Relaxed structures: C2/m MgV2O6(10-1) on P4/nbm BaAl2Te4(100)

2 cells of MgV2O6(10-1) on 1 of BaAl2Te4(100), with [010] along [001]; the film is strained by −3.2% and −4.7% in the plane and +3.4% along its normal. The learned potential PET-MAD placed the film on the substrate, for up to three pairs of terminations. DFT then relaxed up to 6 Å on each side of the interface, with the rest of the substrate held and the rest of the film rigid, and the same atoms of each slab alone.

The interface (10 Al, 5 Ba, 12 Mg, 72 O, 20 Te and 24 V atoms), relaxed in r2SCAN+rVV10:
143
Lattice="6.7176 0 0 0 8.5429 0 0 0 53.76" pbc="T T F"
Te 1.679 2.79 6.731
Te 5.042 5.761 6.73
Al 3.36 4.275 8.118
Al 6.717 4.273 8.091
Ba 6.716 0 8.34
Te 5.037 2.844 9.575
Te 1.68 5.702 9.575
Te 1.693 1.444 11.043
Te 5.026 7.101 11.04
Al 0 0 12.465
Al 3.359 0 12.465
Ba 0 4.271 12.465
Te 5.028 1.436 13.901
Te 1.69 7.107 13.901
Te 1.69 2.836 15.301
Te 5.028 5.707 15.301
Ba 0 0 16.737
Al 0 4.271 16.737
Al 3.359 4.271 16.737
Te 5.028 2.836 18.172
Te 1.69 5.707 18.172
Te 1.69 1.436 19.573
Te 5.028 7.107 19.573
Al 0 0 21.008
Al 3.359 0 21.008
Ba 0 4.271 21.008
Te 1.666 7.113 22.414
Te 5.024 1.379 22.512
Te 4.931 5.775 23.667
Te 1.594 2.667 23.925
Al 6.676 4.363 25.046
Al 3.227 4.345 25.059
Ba 5.395 8.373 26.21
Te 1.56 5.965 26.331
Te 4.984 3.273 26.714
O 0.214 0.325 28.43
O 3.713 0.329 28.466
O 5.307 6.867 28.544
O 1.992 7.019 29.027
O 0.402 2.832 29.285
O 3.465 2.822 29.343
V 0.23 6.882 29.389
V 3.688 6.896 29.453
Mg 5.302 3.965 29.667
Mg 1.946 4.127 29.744
V 0.29 1.248 29.822
O 0.223 5.255 29.836
V 3.603 1.237 29.861
O 3.69 5.257 29.868
O 1.932 0.98 30.489
O 5.315 1.29 30.452
O 0.091 7.716 30.82
O 3.813 7.74 30.881
O 1.939 3.698 31.712
O 5.304 3.707 31.698
O 3.611 1.762 32.046
O 0.275 1.776 32.053
O 1.939 6.182 32.537
O 5.304 6.173 32.596
V 1.94 1.643 32.692
V 5.304 1.665 32.667
Mg 0.254 7.406 32.873
Mg 3.63 7.407 32.894
V 1.94 4.615 33.107
V 5.3 4.597 33.112
O 1.937 0.058 33.21
O 5.308 0.085 33.194
O 0.265 4.464 33.728
O 3.616 4.466 33.725
O 1.938 2.536 34.099
O 5.297 2.536 34.099
O 0.26 7.05 34.904
O 3.619 7.05 34.904
O 1.938 5.112 35.275
O 5.297 5.112 35.275
O 0.26 0.909 35.817
O 3.619 0.909 35.817
V 0.258 4.941 35.891
V 3.617 4.941 35.891
Mg 1.94 2.141 36.12
Mg 5.298 2.141 36.12
O 0.26 3.371 36.416
O 3.618 3.371 36.416
V 0.26 7.885 36.351
V 3.618 7.885 36.351
O 1.939 7.716 36.965
O 5.298 7.716 36.965
O 0.259 5.773 37.338
O 3.618 5.773 37.338
O 1.939 1.744 38.144
O 5.298 1.744 38.144
O 0.259 8.35 38.514
O 3.617 8.35 38.514
O 1.94 4.146 39.056
O 5.298 4.146 39.056
V 1.938 8.179 39.13
V 5.296 8.179 39.13
Mg 0.26 5.378 39.36
Mg 3.619 5.378 39.36
V 1.939 2.579 39.591
V 5.298 2.579 39.591
O 1.939 6.608 39.655
O 5.298 6.608 39.655
O 0.26 2.411 40.205
O 3.619 2.411 40.205
O 1.938 0.468 40.578
O 5.297 0.468 40.578
O 0.26 4.982 41.383
O 3.619 4.982 41.383
O 1.938 3.044 41.754
O 5.297 3.044 41.754
O 0.259 7.441 42.319
O 3.618 7.441 42.319
V 0.258 2.905 42.356
V 3.617 2.905 42.356
Mg 1.937 0.098 42.626
Mg 5.296 0.098 42.626
V 0.258 5.849 42.817
V 3.617 5.849 42.817
O 0.259 1.339 42.904
O 3.618 1.339 42.904
O 1.938 5.72 43.428
O 5.297 5.72 43.428
O 0.26 3.81 43.761
O 3.619 3.81 43.761
O 1.936 8.363 44.683
O 5.295 8.363 44.683
O 0.259 6.343 45.029
O 3.617 6.343 45.029
O 1.942 2.266 45.699
O 5.301 2.266 45.699
Mg 0.259 3.505 45.729
Mg 3.618 3.505 45.729
V 1.938 6.27 45.696
V 5.296 6.27 45.696
V 1.936 0.622 46.14
V 5.295 0.622 46.14
O 1.939 4.671 46.268
O 5.298 4.671 46.268
O 0.26 0.654 46.822
O 3.618 0.654 46.822
O 1.94 7.217 47.023
O 5.299 7.217 47.023

The strained slab of C2/m MgV2O6(10-1) alone (12 Mg, 72 O and 24 V atoms), relaxed in r2SCAN+rVV10:
108
Lattice="6.7176 0 0 0 8.5429 0 0 0 32" pbc="T T F"
O 0.237 0.274 6.734
O 3.595 0.273 6.734
O 1.917 6.83 6.929
O 5.276 6.831 6.929
O 0.238 2.824 7.476
O 3.596 2.824 7.477
V 0.24 6.861 7.614
V 3.599 6.861 7.614
Mg 1.916 3.995 8.017
Mg 5.275 3.995 8.017
V 0.237 1.228 8.056
V 3.596 1.228 8.056
O 0.236 5.218 8.069
O 3.595 5.218 8.068
O 1.917 1.134 8.719
O 5.276 1.134 8.719
O 0.239 7.658 9.072
O 3.598 7.657 9.072
O 1.917 3.667 9.982
O 5.275 3.667 9.982
O 0.237 1.748 10.311
O 3.596 1.747 10.311
O 1.917 6.141 10.833
O 5.276 6.141 10.833
V 1.917 1.626 10.931
V 5.276 1.626 10.931
Mg 0.238 7.38 11.125
Mg 3.597 7.38 11.125
O 1.917 0.036 11.437
O 5.276 0.036 11.437
V 1.917 4.576 11.387
V 5.275 4.576 11.387
O 0.237 4.433 11.998
O 3.596 4.432 11.998
O 1.917 2.503 12.358
O 5.276 2.503 12.358
O 0.238 7.017 13.164
O 3.597 7.017 13.164
O 1.917 5.079 13.534
O 5.275 5.079 13.534
O 0.239 0.876 14.076
O 3.598 0.876 14.076
V 0.237 4.908 14.15
V 3.595 4.908 14.15
Mg 1.918 2.108 14.38
Mg 5.277 2.108 14.38
V 0.238 7.852 14.611
V 3.597 7.852 14.611
O 0.238 3.338 14.675
O 3.597 3.338 14.675
O 1.918 7.683 15.225
O 5.277 7.683 15.225
O 0.237 5.74 15.598
O 3.596 5.74 15.598
O 1.918 1.711 16.403
O 5.277 1.711 16.403
O 0.237 8.317 16.773
O 3.596 8.317 16.773
O 1.918 4.113 17.316
O 5.277 4.113 17.316
V 1.916 8.146 17.389
V 5.275 8.146 17.389
Mg 0.239 5.346 17.619
Mg 3.598 5.346 17.619
V 1.917 2.546 17.85
V 5.276 2.546 17.85
O 1.917 6.575 17.915
O 5.276 6.575 17.915
O 0.238 2.378 18.465
O 3.597 2.378 18.465
O 1.917 0.435 18.837
O 5.276 0.435 18.837
O 0.238 4.949 19.643
O 3.597 4.949 19.643
O 1.917 3.011 20.013
O 5.275 3.011 20.013
V 0.237 2.872 20.616
V 3.596 2.872 20.616
O 0.238 7.408 20.578
O 3.597 7.408 20.578
Mg 1.915 0.065 20.886
Mg 5.274 0.065 20.886
V 0.236 5.816 21.076
V 3.595 5.816 21.076
O 0.237 1.306 21.164
O 3.596 1.306 21.164
O 1.917 5.687 21.687
O 5.275 5.687 21.687
O 0.238 3.777 22.02
O 3.597 3.777 22.02
O 1.915 8.33 22.942
O 5.273 8.33 22.942
O 0.237 6.31 23.288
O 3.596 6.31 23.288
O 1.921 2.233 23.958
O 5.279 2.233 23.958
Mg 0.237 3.472 23.989
Mg 3.596 3.472 23.989
V 1.916 6.237 23.955
V 5.275 6.237 23.955
V 1.914 0.589 24.4
V 5.273 0.589 24.4
O 1.917 4.638 24.528
O 5.276 4.638 24.528
O 0.238 0.621 25.082
O 3.597 0.621 25.082
O 1.919 7.184 25.282
O 5.278 7.184 25.282
